Relaxed point defects in AgGaTe2 (I-42d)

Each is one defect in a periodic cell, named by the atoms that it adds and removes. Nearby atoms may have rearranged, and its site needn't be the most stable one. Unless it was free, the lattice is the bulk crystal's, which may come from another functional.

One Te vacancy (Ag12Ga12Te23, charge +2), relaxed in r2SCAN:
47
Lattice="-9.5455 3.1818 -6.0641 -3.1818 9.5455 6.0641 3.1818 9.5455 -6.0641" pbc="T T T"
Ag -6.371 9.4 -9.111
Ga -2.853 12.21 -8.664
Ag -6.784 16.235 -8.712
Te -8.094 7.877 -7.557
Te -7.95 14.098 -7.58
Te -4.863 11.135 -7.53
Ga -6.012 6.877 -6.504
Ag -9.509 15.891 -6.128
Ga -6.391 19.047 -6.067
Ag -3.132 9.516 -6.026
Ga 0.041 12.732 -5.991
Ga -6.337 12.751 -6.006
Te -4.812 14.302 -4.554
Te -7.816 17.442 -4.562
Te -4.864 7.943 -4.47
Te 1.461 7.863 -4.492
Te -1.441 11.132 -4.527
Te -7.839 11.18 -4.523
Ag -9.582 12.767 -3.055
Ga -6.269 15.907 -3.078
Ag -3.148 6.268 -3.025
Ga -0.02 9.49 -3.05
Ga -6.397 9.585 -3.039
Ag -3.156 12.704 -2.997
Te -1.661 8.074 -1.55
Te -7.948 14.476 -1.582
Te -1.595 1.778 -1.532
Te -4.768 4.612 -1.478
Te -7.925 8.064 -1.508
Te -11.1 11.035 -1.52
Te -4.803 11.036 -1.521
Te -1.564 14.437 -1.533
Te -4.741 17.388 -1.521
Ag -0.418 18.756 -0.361
Ag -6.325 6.367 0.018
Ag -0.029 6.514 0.027
Ga -3.219 9.554 -0.02
Ag -6.339 12.793 -0.038
Ga -3.168 15.878 -0.023
Te -1.691 11.134 1.448
Te -8.062 11.157 1.436
Te -1.706 4.865 1.483
Te -4.675 7.989 1.523
Te -4.644 14.303 1.491
Ga -3.167 12.679 2.941
Ga -3.196 6.408 3.026
Ag -6.363 9.596 3.029

One Te vacancy (Ag12Ga12Te23, charge -2), relaxed in r2SCAN:
47
Lattice="-9.5455 3.1818 -6.0641 -3.1818 9.5455 6.0641 3.1818 9.5455 -6.0641" pbc="T T T"
Ag -6.274 9.568 -9.03
Ag -6.667 16.183 -8.737
Te -7.884 7.829 -7.596
Te -4.664 11.239 -7.554
Te -7.908 14.091 -7.536
Ag -9.437 9.56 -6.137
Ag -3.23 9.406 -6.01
Ga -6.267 12.572 -6.046
Ag -9.473 15.895 -6.049
Ga -6.895 5.779 -5.793
Te -5.059 7.804 -4.643
Te -1.453 11.112 -4.59
Te -4.831 14.308 -4.619
Te 1.477 7.908 -4.522
Te -7.821 11.124 -4.483
Te -7.767 17.495 -4.535
Ga -6.885 3.68 -3.361
Ga -6.266 9.475 -3.091
Ga 0.003 9.552 -3.052
Ag -3.146 12.734 -3.056
Ag -3.247 6.447 -3.048
Ag -9.446 12.838 -2.98
Ga -6.332 15.82 -3.028
Te -4.722 4.563 -1.632
Te -4.721 17.386 -1.559
Te -1.542 1.807 -1.541
Te -7.841 8.046 -1.472
Te -1.576 8.074 -1.528
Te -11.016 11.02 -1.504
Te -4.741 11.008 -1.53
Te -1.531 14.444 -1.525
Te -7.911 14.51 -1.437
Ag -0.27 18.844 -0.319
Ga -3.196 3.237 -0.026
Ag -6.157 6.27 -0.037
Ga -3.133 9.578 -0.005
Ag -6.42 12.633 -0.022
Ga -3.192 15.891 -0.023
Ga -9.407 9.547 0.075
Te -1.669 4.828 1.482
Te -4.616 7.997 1.538
Te -1.694 11.175 1.543
Te -4.706 14.329 1.463
Te -8.184 11.241 1.606
Ga -3.12 6.409 3.041
Ag -6.361 9.647 3.006
Ga -3.139 12.888 3.014

One Te vacancy (Ag12Ga12Te23, charge +1, atomic moments summing to 0.6 μB), relaxed in r2SCAN:
47
Lattice="-9.5455 3.1818 -6.0641 -3.1818 9.5455 6.0641 3.1818 9.5455 -6.0641" pbc="T T T"
Ag -6.443 9.223 -8.935
Ga -2.848 12.231 -8.672
Ag -6.784 16.262 -8.702
Te -7.945 14.114 -7.563
Te -4.84 11.122 -7.524
Te -8.205 7.699 -7.343
Ga -5.526 7.468 -7.053
Ag -9.511 15.906 -6.078
Ga -6.423 19.046 -6.071
Ga -6.324 12.734 -6.007
Ga 0.02 12.685 -5.988
Ag -3.255 9.315 -5.95
Te -1.459 11.031 -4.569
Te -4.728 14.273 -4.617
Te -7.833 11.188 -4.512
Te -7.774 17.425 -4.524
Te -5.05 7.803 -4.414
Te 1.501 7.796 -4.43
Ga -6.346 9.595 -3.052
Ga -6.223 15.774 -3.089
Ag -3.117 6.358 -3.038
Ga 0.006 9.474 -3.032
Ag -3.106 12.652 -3.023
Ag -9.569 12.797 -3.047
Te -7.947 14.511 -1.593
Te -1.638 1.742 -1.547
Te -4.718 4.614 -1.507
Te -7.929 8.111 -1.507
Te -1.659 8.118 -1.505
Te -11.12 11.046 -1.53
Te -4.808 11.076 -1.507
Te -1.568 14.426 -1.527
Te -4.739 17.347 -1.533
Ag -0.459 18.733 -0.333
Ag -6.292 6.395 -0.052
Ag -6.377 12.828 -0.069
Ag -0.03 6.531 0.021
Ga -3.224 9.613 0
Ga -3.169 15.869 -0.001
Te -8.094 11.186 1.406
Te -1.74 4.856 1.479
Te -4.685 8.01 1.516
Te -1.726 11.177 1.501
Te -4.686 14.316 1.482
Ga -3.22 6.408 3.024
Ag -6.438 9.596 3.003
Ga -3.199 12.759 2.994

One Te vacancy (Ag12Ga12Te23, charge -1, atomic moments summing to 0.7 μB), relaxed in r2SCAN:
47
Lattice="-9.5455 3.1818 -6.0641 -3.1818 9.5455 6.0641 3.1818 9.5455 -6.0641" pbc="T T T"
Ag -6.305 9.49 -8.905
Ag -6.732 16.216 -8.769
Te -4.691 11.382 -7.7
Te -7.954 14.131 -7.558
Te -7.857 7.684 -7.461
Ag -9.419 9.53 -6.149
Ag -3.238 9.559 -6.143
Ga -6.283 12.65 -6.093
Ag -9.499 15.923 -6.049
Ga -6.58 5.867 -5.64
Te -4.937 7.911 -4.636
Te -1.464 11.123 -4.597
Te -4.863 14.322 -4.593
Te 1.468 7.839 -4.452
Te -7.794 11.132 -4.538
Te -7.801 17.506 -4.517
Ga -6.611 3.659 -3.473
Ga -6.283 9.51 -3.084
Ga -0.013 9.54 -3.058
Ag -3.161 12.736 -3.063
Ag -3.214 6.428 -3.048
Ag -9.456 12.783 -3.017
Ga -6.361 15.844 -3.014
Te -4.764 4.636 -1.609
Te -1.568 1.769 -1.524
Te -7.886 8.057 -1.518
Te -1.563 8.064 -1.514
Te -11.062 11.021 -1.522
Te -4.725 11.004 -1.534
Te -1.563 14.44 -1.525
Te -4.751 17.37 -1.526
Te -7.917 14.436 -1.438
Ag -0.366 18.757 -0.303
Ga -3.214 3.22 -0.046
Ag -6.253 6.326 -0.01
Ga -9.469 9.542 0.039
Ga -3.138 9.56 -0.003
Ag -6.346 12.653 -0.006
Ga -3.204 15.871 0.008
Te -1.715 4.846 1.439
Te -4.646 8.002 1.532
Te -8.13 11.198 1.55
Te -1.68 11.151 1.533
Te -4.672 14.297 1.529
Ga -3.167 6.4 3.026
Ag -6.382 9.603 3.038
Ga -3.109 12.8 3.055

One Ga vacancy (Ag12Ga11Te24, charge -3), relaxed in r2SCAN:
47
Lattice="-9.5455 3.1818 -6.0641 -3.1818 9.5455 6.0641 3.1818 9.5455 -6.0641" pbc="T T T"
Ag -6.351 12.713 -12.058
Ga -3.207 12.569 -9.067
Ag -6.227 9.641 -8.975
Ag -6.521 15.814 -8.985
Te -7.949 7.857 -7.564
Te -4.851 11.473 -7.47
Te -7.915 14.032 -7.438
Ag -3.331 9.606 -6.192
Ag -9.461 15.888 -6.167
Ga -6.359 6.33 -6.063
Ga -0.045 12.737 -6.063
Ga -6.354 19.036 -6.069
Ag -9.5 9.625 -5.937
Ag -3.211 15.785 -5.911
Te -7.648 11.188 -4.677
Te -5.098 14.244 -4.68
Te -1.548 11.149 -4.589
Te -7.812 4.773 -4.495
Te -4.922 7.95 -4.544
Te 1.451 7.977 -4.462
Te -7.839 17.518 -4.512
Ga -6.537 9.54 -3.09
Ag -9.44 12.591 -3.142
Ag -3.285 12.866 -3.145
Ga -6.237 15.878 -3.101
Ag -3.187 6.384 -3.027
Ga 0.004 9.729 -2.977
Ga 0.006 15.898 -3.019
Ag -3.187 19.087 -3.026
Te -4.777 4.638 -1.553
Te -4.772 10.97 -1.596
Te -7.963 14.459 -1.58
Te -1.58 1.718 -1.501
Te -7.96 7.981 -1.484
Te -1.577 8.091 -1.529
Te -11.117 11.016 -1.513
Te -1.615 14.444 -1.513
Te -4.787 17.411 -1.468
Ag -6.314 12.755 -0.092
Ga -3.189 9.554 -0.036
Ga -3.153 15.97 0.021
Te -8.023 11.129 1.439
Te -1.71 4.765 1.513
Te -4.643 7.94 1.512
Te -1.687 11.127 1.504
Te -4.63 14.32 1.513
Ga -3.138 12.721 3.033

One Ga vacancy (Ag12Ga11Te24, charge -2, atomic moments summing to 0.7 μB), relaxed in r2SCAN:
47
Lattice="-9.5455 3.1818 -6.0641 -3.1818 9.5455 6.0641 3.1818 9.5455 -6.0641" pbc="T T T"
Ag -6.344 12.719 -12.072
Ga -3.216 12.601 -9.07
Ag -6.253 9.613 -9.002
Ag -6.5 15.834 -9.012
Te -7.955 7.858 -7.556
Te -4.879 11.442 -7.491
Te -7.887 14.06 -7.452
Ga -6.351 6.33 -6.07
Ag -3.314 9.604 -6.146
Ga -0.033 12.731 -6.068
Ag -9.476 15.906 -6.123
Ga -6.356 19.051 -6.063
Ag -9.51 9.622 -5.931
Ag -3.214 15.784 -5.918
Te -7.641 11.188 -4.696
Te -5.111 14.258 -4.682
Te -1.532 11.158 -4.567
Te -7.819 4.783 -4.501
Te -4.925 7.96 -4.543
Te 1.467 7.97 -4.483
Te -7.825 17.507 -4.51
Ag -9.436 12.579 -3.155
Ag -3.298 12.866 -3.154
Ga -6.538 9.548 -3.077
Ga -6.238 15.874 -3.069
Ag -3.187 6.385 -3.035
Ga 0.022 9.674 -2.972
Ga 0.007 15.904 -3.014
Te -4.771 10.974 -1.598
Te -7.964 14.445 -1.582
Te -1.575 1.716 -1.508
Te -4.78 4.645 -1.547
Te -7.959 7.989 -1.474
Te -1.579 8.084 -1.524
Te -11.113 11.021 -1.514
Te -1.621 14.434 -1.524
Te -4.779 17.428 -1.472
Ag -6.322 12.742 -0.09
Ga -3.193 9.554 -0.028
Ga -3.165 15.957 0.026
Te -1.712 4.767 1.515
Te -4.645 7.937 1.509
Te -8.036 11.138 1.458
Te -1.684 11.117 1.508
Te -4.64 14.312 1.509
Ag -6.359 9.546 3.027
Ga -3.137 12.727 3.034

One interstitial Te atom (Ag12Ga12Te25, charge -2), loosely relaxed in r2SCAN:
49
Lattice="-9.5455 3.1818 -6.0641 -3.1818 9.5455 6.0641 3.1818 9.5455 -6.0641" pbc="T T T"
Ag -6.334 9.544 -8.977
Te -7.882 14.266 -7.568
Te -4.692 11.299 -7.506
Te -7.838 7.857 -7.348
Ag -9.452 3.368 -6.051
Ag -3.209 15.912 -6.066
Ga -6.022 6.448 -5.952
Ga -6.297 12.819 -6.028
Ag -9.463 15.981 -5.993
Ga -6.408 19.03 -5.963
Ag -3.078 9.558 -5.935
Te -7.761 11.019 -4.795
Te -7.683 4.866 -4.539
Te 1.657 8.077 -4.489
Te -1.391 11.23 -4.465
Te -4.887 14.378 -4.437
Te -7.761 17.503 -4.396
Te -4.871 8.256 -4.23
Ag -3.169 6.243 -3.153
Ag -9.587 12.052 -3.144
Ga -6.338 3.191 -3.031
Ag -9.461 6.396 -3.048
Ga 0.072 9.575 -3.009
Ga -0.045 15.83 -3.044
Ga -6.379 9.808 -2.888
Ag -3.27 12.695 -2.917
Ga -6.387 15.79 -2.674
Te -8.788 14.603 -2.492
Te -1.677 8.139 -1.676
Te -1.474 1.783 -1.604
Te -4.731 4.649 -1.495
Te -7.96 8.157 -1.492
Te -1.598 14.424 -1.45
Te -4.595 17.525 -1.501
Te -11.259 10.901 -1.411
Te -5.027 11.322 -1.26
Ag -7.663 12.57 -0.899
Ag -0.176 6.417 -0.174
Ga -3.271 9.648 -0.082
Ga -3.093 3.18 -0.025
Ga -3.048 16.034 0.094
Te -6.77 14.981 0.176
Te -1.488 10.872 1.423
Te -1.655 4.788 1.506
Te -4.621 7.911 1.475
Te -8.082 11.151 1.47
Te -4.157 14.289 1.732
Ag -6.243 9.615 2.952
Ga -2.69 12.615 3.057

One interstitial Te atom (Ag12Ga12Te25, charge -1, atomic moments summing to 0.7 μB), loosely relaxed in r2SCAN:
49
Lattice="-9.5455 3.1818 -6.0641 -3.1818 9.5455 6.0641 3.1818 9.5455 -6.0641" pbc="T T T"
Ag -6.351 9.527 -8.992
Ag -6.383 15.976 -8.993
Te -4.676 11.242 -7.567
Te -7.946 14.24 -7.53
Te -7.744 7.787 -7.331
Ga -6.25 12.795 -6.128
Ga -6.417 19.095 -6.051
Ag -9.491 3.334 -5.994
Ag -3.172 9.512 -5.942
Ga -6.181 6.531 -5.547
Te -7.673 11.024 -4.806
Te -4.673 14.352 -4.702
Te -7.826 17.531 -4.565
Te 1.594 8.011 -4.489
Te -1.409 11.158 -4.515
Te -7.839 4.826 -4.366
Te -4.829 8.274 -4.086
Ag -9.572 12.196 -3.286
Ga -6.224 15.879 -3.25
Ag -3.026 6.254 -3.071
Ga -6.298 3.169 -3.034
Ga 0.062 9.568 -3.012
Ag -3.212 12.67 -2.984
Ag -3.166 19.043 -2.951
Ga -6.334 9.914 -2.826
Te -8.362 14.622 -2.467
Te -1.633 8.153 -1.558
Te -1.526 1.741 -1.541
Te -4.673 4.635 -1.523
Te -7.955 8.231 -1.543
Te -11.203 11.033 -1.479
Te -1.595 14.459 -1.535
Te -4.793 17.348 -1.468
Te -4.901 11.392 -1.203
Ag -7.699 12.45 -0.915
Ag -6.282 6.479 -0.186
Ag -0.085 6.365 -0.133
Ga -3.106 3.185 0.014
Ga -3.253 9.662 -0.029
Ag -0.02 12.786 0.024
Ga -3.09 15.964 0.065
Te -7.082 14.874 0.375
Te -1.663 4.808 1.524
Te -4.648 7.984 1.486
Te -1.562 10.989 1.495
Te -8.08 11.078 1.488
Te -4.22 14.235 1.682
Ga -3.196 6.367 3.008
Ga -2.792 12.639 3.177

One interstitial Te atom (Ag12Ga12Te25, charge -3, atomic moments summing to 0.7 μB), loosely relaxed in r2SCAN:
49
Lattice="-9.5455 3.1818 -6.0641 -3.1818 9.5455 6.0641 3.1818 9.5455 -6.0641" pbc="T T T"
Ag -6.292 9.493 -8.96
Te -7.881 14.254 -7.574
Te -4.641 11.239 -7.518
Te -7.842 7.878 -7.309
Ag -9.448 3.404 -6.076
Ga -6.244 12.804 -6.083
Ga -6.025 6.414 -5.958
Ag -9.498 15.93 -5.989
Ga -6.49 19.017 -5.984
Ag -3.071 9.559 -5.855
Te -7.785 11.052 -4.851
Te -7.681 4.855 -4.518
Te -4.898 14.372 -4.51
Te 1.76 8.102 -4.431
Te -1.363 11.262 -4.441
Te -7.79 17.464 -4.429
Te -4.905 8.245 -4.213
Ag -3.161 6.219 -3.151
Ag -9.56 12.013 -3.107
Ga -0.094 15.812 -3.066
Ga -6.318 3.158 -3.038
Ag -9.47 6.397 -3.046
Ga 0.09 9.565 -3.021
Ag -3.3 12.727 -2.957
Ga -6.439 9.823 -2.937
Ga -6.363 15.801 -2.592
Te -8.868 14.558 -2.418
Te -1.697 8.158 -1.718
Te -1.461 1.806 -1.636
Te -4.724 4.636 -1.505
Te -7.991 8.179 -1.502
Te -1.611 14.406 -1.453
Te -11.316 10.902 -1.442
Te -4.485 17.591 -1.368
Te -5.081 11.345 -1.333
Ag -7.649 12.571 -0.874
Ag -0.214 6.444 -0.195
Ga -3.294 9.704 -0.109
Ga -3.078 3.176 -0.037
Ag -6.404 6.37 -0.032
Ga -2.943 16.085 0.131
Te -6.771 14.974 0.227
Te -4.634 7.913 1.444
Te -1.657 4.798 1.494
Te -1.507 10.862 1.472
Te -8.11 11.101 1.454
Te -4.084 14.327 1.726
Ag -6.237 9.604 2.951
Ga -2.657 12.649 3.076

Te in place of one Ag atom (Ag11Ga12Te25, charge +3), loosely relaxed in r2SCAN:
48
Lattice="-9.5455 3.1818 -6.0641 -3.1818 9.5455 6.0641 3.1818 9.5455 -6.0641" pbc="T T T"
Ag -6.316 9.523 -9.085
Ag -6.427 15.933 -9.081
Ga -3.158 12.619 -9.017
Te -7.975 7.879 -7.58
Te -7.943 14.206 -7.572
Te -4.802 11.226 -7.548
Ga -6.291 6.444 -6.182
Ag -3.206 9.506 -6.051
Ag -9.548 9.592 -6.053
Ag -9.533 15.888 -6.055
Ga -6.377 12.728 -6.048
Ga -0.114 12.802 -5.961
Ag -3.182 15.929 -6.038
Ga -6.268 18.989 -5.943
Te -4.886 14.319 -4.576
Te -7.753 4.875 -4.475
Te 1.364 7.838 -4.469
Te -4.912 7.936 -4.515
Te -7.845 11.136 -4.543
Te -1.531 11.124 -4.542
Te -7.849 17.466 -4.538
Ga -6.357 15.877 -3.06
Ga -0.071 15.866 -3.092
Ag -3.195 6.383 -3.014
Ga -6.371 9.569 -3.028
Ga -0.056 9.636 -2.972
Ag -3.23 12.736 -3.035
Ag -9.508 12.764 -3.043
Ag -3.221 19.041 -3.05
Te -1.755 1.878 -1.632
Te -10.969 10.874 -1.592
Te -4.793 4.677 -1.53
Te -7.965 8.058 -1.539
Te -1.594 8.072 -1.523
Te -4.782 11.027 -1.511
Te -7.926 14.422 -1.513
Te -1.574 14.387 -1.538
Te -4.811 17.381 -1.534
Ga -3.234 15.841 -0.147
Ga -3.184 9.558 -0.031
Ag -6.308 12.757 0.013
Te -1.699 4.793 1.493
Te -4.649 7.98 1.507
Te -1.687 11.113 1.502
Te -8.037 11.162 1.513
Te -4.638 14.371 1.536
Ga -3.08 12.776 2.941
Te -3.19 9.552 6.001

Te in place of one Ag atom (Ag11Ga12Te25, charge +1), loosely relaxed in r2SCAN:
48
Lattice="-9.5455 3.1818 -6.0641 -3.1818 9.5455 6.0641 3.1818 9.5455 -6.0641" pbc="T T T"
Ag -6.271 9.484 -9.154
Ga -3.13 12.669 -9.097
Ag -6.45 15.98 -8.978
Te -7.924 7.851 -7.598
Te -4.787 11.254 -7.63
Te -7.968 14.162 -7.576
Ga -6.24 6.419 -6.149
Ag -9.508 9.57 -6.076
Ag -3.161 9.578 -6.132
Ga -6.366 12.703 -6.069
Ag -3.178 15.939 -5.988
Te 2.65 10.163 -5.634
Te -4.814 7.993 -4.587
Te -1.464 11.124 -4.594
Te -4.872 14.274 -4.569
Te -7.785 17.445 -4.609
Te 1.339 7.803 -4.503
Te -7.82 11.123 -4.538
Te -7.638 5.008 -4.384
Ga -6.328 9.533 -3.058
Ag -3.188 12.665 -3.059
Ga -6.37 15.84 -3.086
Ag -3.242 18.971 -3.091
Ag -3.184 6.369 -3.039
Ga -0.056 9.551 -3.01
Ag -9.586 12.598 -2.956
Te -1.828 1.915 -1.711
Te -7.95 14.382 -1.556
Te -1.561 14.366 -1.587
Te -4.836 4.728 -1.526
Te -7.872 8.053 -1.517
Te -1.615 8.061 -1.502
Te -4.769 11.005 -1.51
Te -4.811 17.324 -1.543
Te -11.15 10.955 -1.402
Ga -3.215 15.788 -0.152
Ga -9.493 9.495 -0.068
Ga -3.28 3.319 0.037
Ga -3.206 9.528 0.003
Ag -6.349 12.719 0.006
Ag -0.014 12.691 0.01
Te -1.67 4.786 1.49
Te -8.059 11.111 1.489
Te -1.665 11.059 1.521
Te -4.641 14.308 1.51
Te -4.601 7.926 1.563
Ga -3.055 12.751 2.931
Ga -3.091 6.351 3.061

Te in place of one Ag atom (Ag11Ga12Te25, charge +2, atomic moments summing to 0.6 μB), loosely relaxed in r2SCAN:
48
Lattice="-9.5455 3.1818 -6.0641 -3.1818 9.5455 6.0641 3.1818 9.5455 -6.0641" pbc="T T T"
Ag -6.263 9.531 -9.073
Te -7.916 7.877 -7.563
Te -4.769 11.3 -7.595
Te -7.916 14.242 -7.579
Ga -6.311 6.389 -6.064
Ag -9.505 9.582 -6.057
Ag -3.213 9.567 -6.091
Ga -6.354 12.74 -6.054
Ga -0.157 12.879 -5.974
Ag -9.544 15.872 -6.038
Ga -6.238 18.974 -5.958
Te -7.825 4.773 -4.612
Te -4.872 7.984 -4.536
Te -7.82 11.157 -4.534
Te -1.527 11.157 -4.55
Te -4.878 14.328 -4.547
Te -7.828 17.456 -4.54
Te 1.33 7.816 -4.442
Ag -9.516 6.346 -3.086
Ga 0.016 15.851 -3.053
Ga -6.362 3.207 -3.046
Ag -3.169 6.414 -3.021
Ga -6.337 9.572 -3.025
Ga -0.05 9.683 -2.963
Ag -9.486 12.767 -3.009
Ag -3.21 12.753 -3.005
Ga -6.359 15.873 -3.027
Ag -3.141 19.012 -2.988
Te -1.839 2.007 -1.652
Te -7.932 8.043 -1.559
Te -10.935 10.851 -1.566
Te -4.83 4.763 -1.536
Te -1.562 8.092 -1.509
Te -4.761 11.028 -1.49
Te -7.919 14.431 -1.472
Te -1.562 14.414 -1.506
Te -4.8 17.382 -1.512
Te -0.488 18.746 -0.46
Ga -3.271 15.813 -0.082
Ag -6.373 6.422 0.047
Ga -3.167 9.559 -0.001
Ag -6.367 12.689 0.032
Te -1.681 4.782 1.486
Te -4.6 7.954 1.534
Te -4.681 14.312 1.538
Te -8.037 11.111 1.572
Te -1.69 11.117 1.553
Ga -3.085 12.804 2.992

Ag in place of one Te atom (Ag13Ga12Te23, charge -1), relaxed in r2SCAN:
48
Lattice="-9.5455 3.1818 -6.0641 -3.1818 9.5455 6.0641 3.1818 9.5455 -6.0641" pbc="T T T"
Ag -6.225 9.69 -9.238
Ga -3.609 12.73 -9.078
Ag -6.458 15.981 -8.969
Te -7.956 8.057 -7.806
Te -7.88 14.102 -7.567
Te -4.728 11.038 -7.358
Ga -6.812 6.343 -6.099
Ag -9.503 9.583 -6.105
Ag -9.479 15.866 -6.074
Ga -6.317 12.605 -6.008
Ag -3.041 9.354 -5.908
Te -4.996 7.858 -4.618
Te 1.473 8.003 -4.608
Te -4.867 14.308 -4.577
Te -7.774 17.484 -4.582
Ag -7.892 4.767 -4.55
Te -7.862 11.131 -4.472
Te -1.436 11.142 -4.514
Ga -6.29 9.505 -3.08
Ag -3.269 6.364 -3.033
Ga 0.005 9.527 -3.024
Ag -3.187 12.731 -3.017
Ag -9.493 12.834 -2.984
Ga -6.363 15.86 -3.022
Te -4.787 4.512 -1.594
Te -4.694 17.369 -1.577
Te -1.521 1.805 -1.52
Te -7.858 8.024 -1.523
Te -1.629 8.075 -1.539
Te -11.019 11.017 -1.487
Te -4.807 11.039 -1.494
Te -1.523 14.427 -1.531
Te -8.01 14.571 -1.449
Ga -3.188 3.211 0.001
Ag -6.224 6.277 -0.033
Ga -9.418 9.519 0.035
Ga -3.172 9.586 -0.01
Ag -6.5 12.706 -0.008
Ga -3.159 15.887 -0.039
Te -4.71 14.341 1.439
Te -1.651 4.79 1.489
Te -4.606 7.958 1.525
Te -1.707 11.171 1.521
Te -8.148 11.166 1.621
Ag -6.293 9.615 3.016
Ga -3.176 12.859 2.973
Ga -3.105 6.392 3.05
Ag -3.222 9.498 5.903

Ag in place of one Te atom (Ag13Ga12Te23, charge -3), relaxed in r2SCAN:
48
Lattice="-9.5455 3.1818 -6.0641 -3.1818 9.5455 6.0641 3.1818 9.5455 -6.0641" pbc="T T T"
Ag -6.167 9.609 -9.136
Ga -3.52 12.846 -9.061
Te -7.976 8.023 -7.733
Te -7.728 14.192 -7.74
Te -4.73 11.138 -7.357
Ag -9.452 15.859 -6.235
Ga -6.398 12.663 -6.032
Ga -6.945 6.38 -5.85
Ag -3.105 9.361 -5.922
Ag -7.626 4.066 -5.175
Te -1.424 11.115 -4.563
Te -4.901 14.316 -4.562
Te -7.774 17.481 -4.61
Te -5.026 7.906 -4.534
Te 1.405 7.85 -4.499
Te -7.93 11.13 -4.521
Ag -8.799 5.956 -3.591
Ag -3.235 6.394 -2.964
Ga -6.366 9.555 -3.019
Ga 0.023 9.559 -3.012
Ag -3.135 12.753 -3.039
Ag -9.442 12.899 -3.028
Ga -6.371 15.881 -2.978
Te -1.622 1.779 -1.767
Te -8.106 8.139 -1.624
Te -1.523 14.498 -1.567
Te -4.819 4.604 -1.483
Te -1.6 8.138 -1.477
Te -4.833 11.1 -1.519
Te -4.696 17.354 -1.521
Te -8.028 14.639 -1.384
Te -10.885 11.613 -1.011
Ag -0.586 18.968 -0.241
Ga -3.112 3.188 -0.064
Ag -6.473 6.452 -0.097
Ag -0.12 6.262 0.04
Ga -3.282 9.582 -0.003
Ag -6.561 12.697 0.034
Ga -3.191 15.768 -0.032
Ga -9.448 9.709 0.149
Te -4.511 7.794 1.404
Te -1.688 11.175 1.437
Te -1.474 4.372 1.533
Te -4.758 14.303 1.495
Te -8.004 11.092 1.809
Ag -6.187 9.3 2.92
Ga -3.12 12.828 2.943
Ga -2.609 6.482 3.176

Ag in place of one Ga atom (Ag13Ga11Te24, charge -2), relaxed in r2SCAN:
48
Lattice="-9.5455 3.1818 -6.0641 -3.1818 9.5455 6.0641 3.1818 9.5455 -6.0641" pbc="T T T"
Ag -6.375 12.735 -12.072
Ag -6.351 9.507 -9.132
Ga -3.177 12.604 -9.127
Ag -6.413 15.912 -9.133
Te -4.748 11.204 -7.681
Te -7.962 7.84 -7.576
Te -8.017 14.252 -7.643
Ga -6.355 6.352 -6.067
Ag -3.248 9.544 -6.108
Ag -6.378 12.713 -6.069
Ga -0.062 12.73 -6.076
Ag -9.535 15.898 -6.078
Ga -6.345 19.038 -6.065
Ag -9.55 9.556 -6.034
Ag -3.147 15.876 -5.977
Te -1.554 11.144 -4.593
Te -7.804 4.764 -4.533
Te -4.922 7.96 -4.54
Te 1.441 7.978 -4.501
Te -7.898 11.078 -4.476
Te -4.835 14.329 -4.481
Te -7.793 17.453 -4.546
Ag -3.198 6.378 -3.023
Ga -6.477 9.517 -3.031
Ga -0.025 9.661 -3.037
Ag -9.558 12.698 -2.989
Ag -3.157 12.756 -2.986
Ga -6.249 15.896 -3.045
Ga 0.002 15.906 -3.015
Te -4.801 4.633 -1.558
Te -4.77 10.969 -1.552
Te -1.599 1.721 -1.502
Te -7.957 7.978 -1.48
Te -1.581 8.092 -1.536
Te -11.152 10.995 -1.459
Te -7.943 14.47 -1.546
Te -1.58 14.466 -1.469
Te -4.761 17.416 -1.474
Ag -6.308 12.757 -0.066
Ga -3.168 9.551 -0.015
Ga -3.167 15.956 0.009
Te -8.006 11.127 1.426
Te -1.759 4.785 1.478
Te -4.624 7.971 1.533
Te -1.704 11.139 1.53
Te -4.644 14.335 1.516
Ag -6.368 9.552 3.033
Ga -3.181 12.729 3.034

Ag in place of one Ga atom (Ag13Ga11Te24, charge -1, atomic moments summing to 0.7 μB), relaxed in r2SCAN:
48
Lattice="-9.5455 3.1818 -6.0641 -3.1818 9.5455 6.0641 3.1818 9.5455 -6.0641" pbc="T T T"
Ag -6.374 12.742 -12.081
Ag -6.351 9.488 -9.152
Ga -3.168 12.639 -9.137
Te -4.774 11.219 -7.707
Te -7.984 14.241 -7.659
Te -7.957 7.84 -7.575
Ga -6.349 6.356 -6.067
Ag -3.262 9.566 -6.11
Ga -0.051 12.724 -6.079
Ag -9.523 15.888 -6.081
Ga -6.343 19.048 -6.057
Ag -9.55 9.543 -6.039
Ag -6.366 12.716 -6.044
Ag -3.145 15.887 -5.995
Te -1.55 11.15 -4.582
Te -7.809 4.774 -4.542
Te -4.919 7.974 -4.543
Te 1.453 7.975 -4.513
Te -7.9 11.071 -4.484
Te -4.838 14.363 -4.487
Te -7.786 17.441 -4.547
Ag -9.592 6.379 -3.09
Ag -3.206 6.381 -3.03
Ga -6.467 9.52 -3.015
Ga -0.03 9.624 -3.032
Ag -9.565 12.684 -2.994
Ag -3.177 12.757 -2.996
Ga -6.262 15.9 -3.001
Ga 0.005 15.904 -3.004
Te -4.798 4.641 -1.551
Te -1.596 1.717 -1.509
Te -7.962 7.984 -1.482
Te -1.586 8.078 -1.529
Te -11.153 10.995 -1.454
Te -4.766 10.972 -1.545
Te -1.592 14.449 -1.475
Te -7.95 14.453 -1.543
Te -4.756 17.436 -1.466
Ag -6.312 12.749 -0.064
Ga -3.165 9.547 -0.003
Ga -3.181 15.945 0.032
Te -8.01 11.128 1.441
Te -1.759 4.785 1.481
Te -4.623 7.962 1.532
Te -1.697 11.137 1.528
Te -4.656 14.326 1.521
Ag -6.359 9.55 3.023
Ga -3.179 12.731 3.038
